Relaxed surfaces of Ti2MoIn (Fm-3m)

Miller indices refer to the conventional cell with roughly a = 6.5 Å. A slab's termination, or an adsorbate's site, needn't be the most stable one. Unless it was free, the lattice is the bulk crystal's, which may come from another functional.

A (110) slab (4 In, 4 Mo and 8 Ti atoms), relaxed in RPBE:
16
Lattice="4.6472 0 0 0 6.5722 0 0 0 21.6709" pbc="T T F"
In 0 3.286 7.063
Mo 0 0 7.467
Ti 2.324 1.559 7.486
Ti 2.324 5.013 7.486
Ti 0 1.601 9.516
Ti 0 4.971 9.516
Mo 2.324 3.286 9.595
In 2.324 0 9.907
In 0 3.286 11.764
Mo 0 0 12.076
Ti 2.324 1.685 12.155
Ti 2.324 4.887 12.155
Ti 0 1.727 14.185
Mo 2.324 3.286 14.204
Ti 0 4.845 14.185
In 2.324 0 14.608

A (110) slab with CO added as an adsorbate (1 C, 8 In, 8 Mo, 1 O and 16 Ti atoms), relaxed in RPBE with the first 16 atoms held:
34
Lattice="4.6472 6.5722 0 -4.6472 6.5722 0 0 0 21.6709" pbc="T T F"
In 0 3.286 5.813
In 0 9.858 5.813
Mo 0 0 6.217
Ti -2.324 5.013 6.236
Ti 2.324 5.013 6.236
Mo 0 6.572 6.217
Ti -2.324 8.132 6.236
Ti 2.324 8.132 6.236
Ti 0 1.601 8.266
Mo -2.324 3.286 8.345
Mo 2.324 3.286 8.345
Ti 0 4.971 8.266
Ti 0 8.173 8.266
Ti 0 11.543 8.266
In -2.324 6.572 8.657
In 2.324 6.572 8.657
In 0.01 9.858 10.533
In -0.017 3.286 10.579
Mo 0 6.58 10.785
Mo 0 13.136 10.785
Ti -2.326 4.925 10.888
Ti 2.318 4.889 10.889
Ti 2.321 8.22 10.889
Ti -2.329 8.255 10.889
Ti 0.038 1.654 12.944
Ti 0.038 4.919 12.943
Mo -2.273 3.286 13.034
Mo 2.204 3.286 12.957
Ti -0.052 8.234 12.957
Ti -0.052 11.482 12.957
In -2.327 6.533 13.365
In 2.322 6.611 13.365
C 0.772 9.858 14.145
O -0.534 9.857 14.39

A (110) slab with CO added as an adsorbate (1 C, 8 In, 8 Mo, 1 O and 16 Ti atoms), relaxed in RPBE with the first 16 atoms held:
34
Lattice="4.6472 6.5722 0 -4.6472 6.5722 0 0 0 21.6709" pbc="T T F"
In 0 3.286 5.813
In 0 9.858 5.813
Mo 0 0 6.217
Ti -2.324 5.013 6.236
Ti 2.324 5.013 6.236
Mo 0 6.572 6.217
Ti -2.324 8.132 6.236
Ti 2.324 8.132 6.236
Ti 0 1.601 8.266
Mo -2.324 3.286 8.345
Mo 2.324 3.286 8.345
Ti 0 4.971 8.266
Ti 0 8.173 8.266
Ti 0 11.543 8.266
In -2.324 6.572 8.657
In 2.324 6.572 8.657
In -0.002 3.295 10.549
In 0.031 9.866 10.545
Mo -0.003 6.571 10.796
Mo -0.005 13.128 10.771
Ti -2.316 4.904 10.892
Ti 2.34 4.886 10.877
Ti 2.318 8.24 10.896
Ti -2.304 8.28 10.861
Mo -2.263 9.85 12.936
Ti 0.051 1.695 13
Ti 0.033 4.876 13.034
Ti 0.014 8.323 12.961
Mo 2.21 9.859 12.987
Ti -0.036 11.432 12.954
In -2.317 6.586 13.265
In 2.321 6.594 13.333
C -0.462 3.121 14.237
O -0.842 4.161 14.868
